Relaxed structures: P4/mmm TiAl(101) on P21/c Ag2SiS3(001)

10 cells of TiAl(101) on 3 of Ag2SiS3(001), with [13-1] along [110]; the film is strained by −1.3% and −4.4% in the plane and +1.3% along its normal. The learned potential PET-MAD placed the film on the substrate, for up to three pairs of terminations. DFT then relaxed up to 6 Å on each side of the interface, with the rest of the substrate held and the rest of the film rigid, and the same atoms of each slab alone.

The interface (48 Ag, 50 Al, 72 S, 24 Si and 50 Ti atoms), relaxed in r2SCAN+rVV10:
244
Lattice="6.5875 6.6115 0 -13.175 6.6115 0 0 0 46.08" pbc="T T F"
Ag -12.123 6.537 6.642
Ag -5.535 6.537 6.642
Ag 1.052 6.536 6.642
S -0.57 1.668 6.719
S -7.157 8.28 6.719
S -0.57 8.28 6.719
S -4.018 4.672 6.862
S 2.569 4.672 6.862
S -4.018 11.283 6.862
Ag -6.262 3.821 7.649
Ag 0.326 3.821 7.649
Ag -6.262 10.433 7.649
S -10.09 7.777 8.424
S -3.502 7.777 8.424
S 3.085 7.777 8.424
Si -1.341 1.034 8.559
Si -9.975 5.605 8.629
Si -3.387 5.605 8.629
Si 3.2 5.605 8.629
Si -7.928 7.645 8.559
Si -1.341 7.645 8.559
S -7.828 5.491 8.872
S -1.24 5.491 8.872
S 5.347 5.491 8.872
Ag -4.856 2.574 10.014
Ag 1.731 2.574 10.014
Ag -4.856 9.185 10.014
S -0.695 2.005 10.309
S -7.282 8.616 10.309
S -0.695 8.616 10.309
S -4.335 4.991 10.403
S 2.252 4.991 10.403
S -4.335 11.602 10.403
Ag -2.392 3.529 11.501
Ag -12.369 6.835 11.532
Ag -5.782 6.835 11.532
Ag 0.805 6.835 11.532
Ag -8.98 10.14 11.501
Ag -2.392 10.14 11.501
S -10.436 8.288 12.628
S -3.848 8.288 12.628
S 2.739 8.288 12.628
S -7.495 5.317 12.68
S -0.908 5.317 12.68
S -7.495 11.929 12.68
Ag -9.905 5.88 13.16
Ag -3.317 5.88 13.16
Ag 3.27 5.88 13.16
S -0.403 2.176 14.12
S -6.99 8.787 14.12
S -0.403 8.787 14.12
Si 1.756 2.28 14.38
Si -6.88 4.332 14.417
Si -0.293 4.332 14.417
Si -4.831 8.891 14.38
Si 1.756 8.891 14.38
Si -6.88 10.943 14.417
S -4.722 4.436 14.677
S 1.866 4.436 14.677
S -4.722 11.047 14.677
Ag -8.394 7.343 15.637
Ag -1.807 7.343 15.637
Ag 4.781 7.343 15.637
S -10.804 7.906 16.117
S -4.216 7.906 16.117
S 2.371 7.906 16.117
S -7.863 4.935 16.169
S -1.276 4.935 16.169
S -7.863 11.547 16.169
Ag -2.732 3.083 17.296
Ag -12.517 6.388 17.265
Ag -5.93 6.388 17.265
Ag 0.658 6.388 17.265
Ag -9.319 9.694 17.296
Ag -2.732 9.694 17.296
S -0.798 1.629 18.393
S -4.445 4.6 18.445
S 2.142 4.6 18.445
S -7.386 8.241 18.393
S -0.798 8.241 18.393
S -4.446 11.212 18.445
Ag -6.855 4.037 18.924
Ag -0.267 4.037 18.924
Ag -6.855 10.649 18.924
S -10.528 7.742 19.885
S -3.94 7.742 19.885
S 2.647 7.742 19.885
Si -1.782 1.026 20.144
Si -8.369 7.638 20.144
Si -1.781 7.638 20.144
Si -10.418 5.585 20.182
Si -3.83 5.585 20.182
Si 2.757 5.585 20.182
S -8.259 5.482 20.441
S -1.672 5.482 20.441
S 4.916 5.482 20.441
Ag 1.243 2.574 21.401
Ag -5.345 9.186 21.401
Ag 1.243 9.186 21.401
S -1.166 2.011 21.881
S -4.814 4.982 21.933
S 1.774 4.982 21.933
S -7.754 8.623 21.881
S -1.166 8.623 21.881
S -4.813 11.594 21.933
Ag -2.88 3.529 23.029
Ag -9.467 10.14 23.029
Ag -2.88 10.14 23.029
Ag -12.857 6.835 23.061
Ag -6.27 6.835 23.061
Ag 0.318 6.835 23.061
S -4.196 8.124 23.856
S -1.47 5.451 24.135
S 2.288 8.208 24.119
S -8.078 5.353 24.28
Ag 2.483 5.657 24.392
S -11.046 8.345 24.451
Ag -3.895 5.829 24.794
S -5.182 11.261 25.116
S -1.164 2.472 25.602
S 4.645 5.376 25.628
S -7.089 8.675 25.612
S -0.902 8.754 25.606
Si -4.812 9.044 25.65
Si -7.353 4.299 25.925
Ag -9.981 6.448 25.911
Si 1.279 8.772 25.868
Si 0.971 2.477 26.041
Si -0.98 4.637 25.989
Si -6.955 10.733 26.117
S -5.195 4.288 26.2
S 1.168 4.615 26.371
S 2.065 7.67 27.509
S -2.107 5.539 27.576
Ag 3.555 3.843 27.722
S -8.349 5.096 27.685
Ag -8.296 7.926 27.781
S -11.809 7.971 27.848
Ag -3.839 9.46 27.83
Ag -2.173 2.545 27.934
Ag 4.794 6.474 27.936
Ag -1.397 7.999 27.915
S -5.364 6.458 28.274
S -6.611 10.768 28.288
Ti 1.259 7.027 29.795
Ti -0.014 1.709 29.916
Ti -6.577 5.061 29.878
Ti -10.599 8.961 29.883
Al 3.227 5.039 30.042
Ti -3.94 5.676 29.963
Ti -1.287 6.306 30.022
Ti -7.943 9.654 30.036
Ti -2.587 10.961 29.978
Al -4.637 3.094 30.117
Al 0.643 4.372 30.07
Al -11.197 6.32 30.144
Al -5.969 7.74 30.07
Al -3.254 8.331 30.091
Al -0.615 9.013 30.106
Al -7.264 12.34 30.134
Al -1.986 3.684 30.177
Al -8.639 7.045 30.175
Ti 3.892 7.685 30.209
Ti -5.192 10.316 30.165
Al -7.693 3.867 32.34
Al -5.1 4.532 32.338
Al 0.193 5.821 32.339
Ti -7.075 6.526 32.347
Ti -4.429 7.199 32.347
Al -11.672 7.814 32.328
Ti -8.419 11.188 32.343
Al -1.145 0.576 32.402
Ti -0.47 3.191 32.403
Ti 2.159 3.831 32.399
Al -2.456 5.197 32.362
Ti -9.705 5.819 32.434
Al 2.786 6.486 32.361
Ti -1.763 7.836 32.399
Al -9.056 8.5 32.357
Ti 0.867 8.455 32.383
Al -6.428 9.164 32.391
Al -3.74 9.815 32.392
Ti -5.762 11.801 32.429
Ti -3.127 2.554 32.464
Al -1.605 2.05 34.716
Al 1.03 2.711 34.716
Ti -6.216 3.372 34.716
Ti -3.581 4.033 34.716
Ti -0.946 4.694 34.716
Al -8.192 5.356 34.716
Ti 1.689 5.356 34.716
Al -5.557 6.017 34.716
Ti 4.324 6.017 34.716
Ti -12.804 6.678 34.716
Al -2.922 6.678 34.716
Ti -10.169 7.339 34.716
Al -0.287 7.339 34.716
Ti -7.534 8 34.716
Al 2.348 8 34.716
Ti -4.899 8.661 34.716
Ti -2.264 9.323 34.716
Al -9.51 9.984 34.716
Al -6.875 10.645 34.716
Al -4.24 11.306 34.716
Ti -0.092 1.57 37.028
Al -4.709 2.891 37.05
Al -2.075 3.552 37.05
Al 0.561 4.213 37.05
Ti -6.679 4.876 37.028
Al 3.196 4.874 37.05
Ti -4.044 5.537 37.028
Al -11.297 6.197 37.05
Ti -1.409 6.198 37.028
Al -8.662 6.858 37.05
Ti 1.226 6.859 37.028
Al -6.027 7.519 37.05
Ti 3.861 7.52 37.028
Al -3.392 8.18 37.05
Ti -10.632 8.842 37.028
Al -0.757 8.841 37.05
Ti -7.997 9.504 37.028
Ti -5.362 10.165 37.028
Ti -2.727 10.826 37.028
Al -7.344 12.147 37.05
Ti -3.211 2.409 39.337
Ti -0.576 3.07 39.337
Ti 2.059 3.731 39.337
Ti -9.799 5.714 39.337
Ti -7.164 6.375 39.337
Ti -4.529 7.037 39.337
Ti -1.894 7.698 39.337
Ti 0.741 8.359 39.337
Ti -8.481 11.004 39.337
Ti -5.846 11.665 39.337
Al -5.172 4.383 39.473
Al -2.537 5.045 39.473
Al 0.098 5.706 39.473
Al 2.733 6.367 39.473
Al 5.368 7.028 39.473
Al -11.759 7.689 39.473
Al -9.124 8.35 39.473
Al -6.489 9.011 39.473
Al -3.854 9.673 39.473
Al -1.219 10.334 39.473

The strained slab of P4/mmm TiAl(101) alone (50 Al and 50 Ti atoms), relaxed in r2SCAN+rVV10:
100
Lattice="6.5875 6.6115 0 -13.175 6.6115 0 0 0 23.04" pbc="T T F"
Al -4.62 3.056 6.769
Al -1.985 3.717 6.77
Al 0.649 4.379 6.769
Al 3.284 5.04 6.77
Al -11.208 6.362 6.769
Al -8.573 7.023 6.77
Al -5.938 7.684 6.769
Al -3.303 8.346 6.769
Al -0.668 9.007 6.77
Al -7.256 12.313 6.77
Ti 0.009 1.722 6.92
Ti -6.579 5.028 6.92
Ti -3.944 5.689 6.92
Ti -1.31 6.351 6.92
Ti 1.324 7.012 6.92
Ti 3.96 7.673 6.921
Ti -10.533 8.995 6.92
Ti -7.897 9.657 6.92
Ti -5.263 10.318 6.92
Ti -2.628 10.979 6.92
Al -1.123 0.572 9.184
Ti -3.104 2.565 9.193
Ti -0.469 3.226 9.193
Al -7.711 3.878 9.184
Ti 2.166 3.887 9.193
Al -5.075 4.539 9.184
Al -2.44 5.2 9.184
Ti -9.691 5.87 9.193
Al 0.194 5.861 9.184
Ti -7.056 6.532 9.193
Al 2.829 6.522 9.184
Ti -4.421 7.193 9.193
Al -11.663 7.845 9.185
Ti -1.786 7.854 9.193
Al -9.028 8.506 9.184
Ti 0.849 8.515 9.193
Al -6.393 9.167 9.184
Al -3.758 9.828 9.184
Ti -8.374 11.16 9.193
Ti -5.739 11.821 9.193
Al -1.595 2.07 11.52
Al 1.04 2.731 11.52
Ti -6.206 3.392 11.52
Ti -3.571 4.053 11.52
Ti -0.936 4.714 11.52
Al -8.183 5.375 11.52
Ti 1.699 5.375 11.52
Al -5.548 6.037 11.52
Ti 4.334 6.037 11.52
Ti -12.794 6.698 11.52
Al -2.913 6.698 11.52
Ti -10.159 7.359 11.52
Al -0.278 7.359 11.52
Ti -7.524 8.02 11.52
Al 2.357 8.02 11.52
Ti -4.889 8.681 11.52
Ti -2.254 9.342 11.52
Al -9.5 10.004 11.52
Al -6.865 10.665 11.52
Al -4.23 11.326 11.52
Ti -0.082 1.59 13.832
Ti -6.669 4.895 13.832
Ti -4.034 5.557 13.832
Ti -1.399 6.218 13.832
Ti 1.236 6.879 13.832
Ti 3.871 7.54 13.832
Ti -10.622 8.862 13.832
Ti -7.987 9.524 13.832
Ti -5.352 10.185 13.832
Ti -2.717 10.846 13.832
Al -4.7 2.911 13.853
Al -2.065 3.572 13.853
Al 0.57 4.233 13.853
Al 3.205 4.894 13.853
Al -11.287 6.216 13.853
Al -8.652 6.878 13.853
Al -6.017 7.539 13.853
Al -3.382 8.2 13.853
Al -0.747 8.861 13.853
Al -7.335 12.167 13.853
Ti -3.201 2.428 16.141
Ti -0.566 3.09 16.141
Ti 2.069 3.751 16.141
Ti -9.789 5.734 16.141
Ti -7.154 6.395 16.141
Ti -4.519 7.056 16.141
Ti -1.884 7.718 16.141
Ti 0.751 8.379 16.141
Ti -8.471 11.023 16.141
Ti -5.836 11.684 16.141
Al -5.162 4.403 16.277
Al -2.527 5.064 16.277
Al 0.108 5.726 16.277
Al 2.743 6.387 16.277
Al 5.378 7.048 16.277
Al -11.749 7.709 16.277
Al -9.114 8.37 16.277
Al -6.479 9.031 16.277
Al -3.844 9.692 16.277
Al -1.209 10.354 16.277

The interface (48 Ag, 50 Al, 72 S, 24 Si and 50 Ti atoms), relaxed in r2SCAN+rVV10:
244
Lattice="6.5875 6.6115 0 -13.175 6.6115 0 0 0 46.08" pbc="T T F"
Ag -2.284 3.221 6.655
Ag -8.872 9.833 6.655
Ag -2.284 9.833 6.655
S -0.425 1.69 6.815
S -4.018 4.848 6.789
S 2.569 4.849 6.789
S -7.012 8.301 6.815
S -0.425 8.301 6.815
S -4.018 11.46 6.789
Ag -6.172 3.919 7.657
Ag 0.416 3.919 7.657
Ag -6.172 10.531 7.657
S -10.076 7.799 8.447
S -3.488 7.799 8.447
S 3.099 7.799 8.447
Si -1.311 1.073 8.613
Si -9.94 5.642 8.609
Si -3.353 5.642 8.609
Si 3.235 5.642 8.609
Si -7.899 7.685 8.613
Si -1.311 7.685 8.613
S -7.787 5.536 8.883
S -1.199 5.536 8.883
S 5.388 5.536 8.883
Ag -4.866 2.577 10.03
Ag 1.721 2.577 10.03
Ag -4.866 9.189 10.03
S -0.692 2.011 10.384
S -4.321 4.996 10.364
S 2.267 4.996 10.364
S -7.279 8.623 10.384
S -0.692 8.623 10.384
S -4.321 11.608 10.364
Ag -2.392 3.529 11.522
Ag -8.98 10.14 11.522
Ag -2.392 10.14 11.522
Ag -12.369 6.835 11.553
Ag -5.782 6.835 11.553
Ag 0.805 6.835 11.553
S -10.436 8.288 12.649
S -3.848 8.288 12.649
S 2.739 8.288 12.649
S -7.495 5.317 12.701
S -0.908 5.317 12.701
S -7.495 11.929 12.701
Ag -9.905 5.88 13.181
Ag -3.317 5.88 13.181
Ag 3.27 5.88 13.181
S -0.403 2.176 14.142
S -6.99 8.787 14.142
S -0.403 8.787 14.142
Si 1.756 2.28 14.401
Si -6.88 4.332 14.439
Si -0.293 4.332 14.439
Si -4.831 8.891 14.401
Si 1.756 8.891 14.401
Si -6.88 10.943 14.439
S -4.722 4.436 14.698
S 1.866 4.436 14.698
S -4.722 11.047 14.698
Ag -8.394 7.343 15.658
Ag -1.807 7.343 15.658
Ag 4.781 7.343 15.658
S -10.804 7.906 16.138
S -4.216 7.906 16.138
S 2.371 7.906 16.138
S -7.863 4.935 16.19
S -1.276 4.935 16.19
S -7.863 11.547 16.19
Ag -2.732 3.083 17.317
Ag -12.517 6.388 17.286
Ag -5.93 6.388 17.286
Ag 0.658 6.388 17.286
Ag -9.319 9.694 17.317
Ag -2.732 9.694 17.317
S -0.798 1.629 18.414
S -7.386 8.241 18.414
S -0.798 8.241 18.414
S -4.445 4.6 18.466
S 2.142 4.6 18.466
S -4.446 11.212 18.466
Ag -6.855 4.037 18.945
Ag -0.267 4.037 18.945
Ag -6.855 10.649 18.945
S -10.528 7.742 19.906
S -3.94 7.742 19.906
S 2.647 7.742 19.906
Si -1.782 1.026 20.165
Si -10.418 5.585 20.203
Si -3.83 5.585 20.203
Si 2.757 5.585 20.203
Si -8.369 7.638 20.165
Si -1.781 7.638 20.165
S -8.259 5.482 20.462
S -1.672 5.482 20.462
S 4.916 5.482 20.462
Ag 1.243 2.574 21.423
Ag -5.345 9.186 21.423
Ag 1.243 9.186 21.423
S -1.166 2.011 21.902
S -7.754 8.623 21.902
S -1.166 8.623 21.902
S -4.814 4.982 21.954
S 1.774 4.982 21.954
S -4.813 11.594 21.954
Ag -2.88 3.529 23.051
Ag -12.857 6.835 23.082
Ag -6.27 6.835 23.082
Ag 0.318 6.835 23.082
Ag -9.467 10.14 23.051
Ag -2.88 10.14 23.051
S 2.398 8.269 24.137
S -7.942 11.802 24.11
S -1.445 5.319 24.2
S -7.909 5.215 24.316
Ag -3.898 6.012 24.335
S -10.866 8.22 24.351
Ag 2.964 5.933 24.615
S -3.383 8.382 24.732
S -6.629 8.615 25.564
S -5.092 11.475 25.606
Si -7.162 10.751 25.732
S -0.908 2.293 25.783
Ag -9.298 6.808 25.844
S -0.446 8.686 25.818
Si 1.234 2.471 25.929
S 1.282 4.632 25.921
Si -7.036 4.246 25.95
Si -0.908 4.503 26.049
Si 1.711 8.827 26.047
Si -4.627 9.396 26.015
S -4.875 4.44 26.077
S -8.203 10.925 27.534
S 2.632 7.699 27.627
S -7.787 5.217 27.73
S -1.808 5.455 27.738
Ag -1.091 0.577 27.847
S -11.259 8.298 27.805
Ag -4.794 6.38 27.903
Ag -7.393 7.897 27.911
Ag -1.468 8.162 28.007
S -3.861 9.486 28.023
Ag -5.109 12.336 28.008
Ag 2.484 4.977 28.059
Ti -2.333 10.975 29.771
Ti 1.645 7.112 29.89
Ti -10.207 9.135 29.906
Ti 0.355 1.819 30.007
Al -1.62 3.725 30.006
Ti -6.371 5.104 29.954
Al -5.649 7.752 30.045
Ti -7.606 9.781 29.975
Al -4.325 3.193 30.079
Al 0.991 4.456 30.134
Ti -0.976 6.399 30.072
Al -0.297 9.061 30.122
Ti -4.968 10.393 30.073
Al -6.925 12.422 30.064
Ti -2.389 1.204 30.151
Al -8.302 7.114 30.176
Al -2.954 8.298 30.176
Al 3.628 5.163 30.285
Ti -3.643 5.742 30.253
Al -10.803 6.404 30.256
Al -7.813 5.625 32.342
Ti -4.481 8.857 32.349
Al -1.167 2.31 32.38
Al 1.46 2.993 32.352
Ti -5.82 3.673 32.43
Ti -3.148 4.253 32.438
Ti -0.527 4.935 32.395
Ti 2.079 5.663 32.446
Al -5.179 6.265 32.398
Ti 4.748 6.298 32.448
Ti -12.37 6.929 32.408
Al -2.482 6.921 32.439
Al 0.121 7.613 32.363
Ti -7.141 8.279 32.413
Al 2.73 8.277 32.376
Ti -1.847 9.582 32.375
Al -9.097 10.266 32.383
Al -6.452 10.914 32.372
Al -3.817 11.546 32.39
Ti -9.765 7.659 32.451
Al -0.723 0.823 34.735
Ti -2.7 2.806 34.735
Ti -0.065 3.467 34.735
Al -7.311 4.129 34.735
Ti 2.57 4.129 34.735
Al -4.676 4.79 34.735
Al -2.041 5.451 34.735
Ti -9.287 6.112 34.735
Al 0.594 6.112 34.735
Ti -6.652 6.773 34.735
Al 3.229 6.773 34.735
Ti -4.017 7.434 34.735
Al -11.264 8.095 34.735
Ti -1.382 8.095 34.735
Al -8.628 8.757 34.735
Ti 1.253 8.757 34.735
Al -5.993 9.418 34.735
Al -3.358 10.079 34.735
Ti -7.97 11.401 34.735
Ti -5.335 12.062 34.735
Ti -2.237 1.303 37.046
Ti 0.398 1.964 37.046
Ti -8.824 4.609 37.046
Ti -6.189 5.27 37.046
Ti -3.554 5.931 37.046
Ti -0.919 6.592 37.046
Ti 1.716 7.253 37.046
Ti -10.142 9.237 37.046
Ti -7.507 9.898 37.046
Ti -4.872 10.559 37.046
Al -4.206 3.288 37.068
Al -1.571 3.949 37.068
Al 1.064 4.61 37.068
Al 3.699 5.271 37.068
Al -10.794 6.593 37.068
Al -8.159 7.254 37.068
Al -5.524 7.916 37.068
Al -2.889 8.577 37.068
Al -0.254 9.238 37.068
Al -6.841 12.544 37.068
Ti -5.705 3.77 39.355
Ti -3.07 4.431 39.355
Ti -0.435 5.092 39.355
Ti 2.2 5.753 39.355
Ti 4.835 6.415 39.355
Ti -12.292 7.076 39.355
Ti -9.657 7.737 39.355
Ti -7.022 8.398 39.355
Ti -4.387 9.059 39.355
Ti -1.752 9.72 39.355
Al -1.109 2.456 39.492
Al 1.526 3.117 39.492
Al -7.697 5.762 39.492
Al -5.062 6.423 39.492
Al -2.427 7.084 39.492
Al 0.208 7.745 39.492
Al 2.843 8.407 39.492
Al -9.014 10.39 39.492
Al -6.379 11.051 39.492
Al -3.744 11.712 39.492
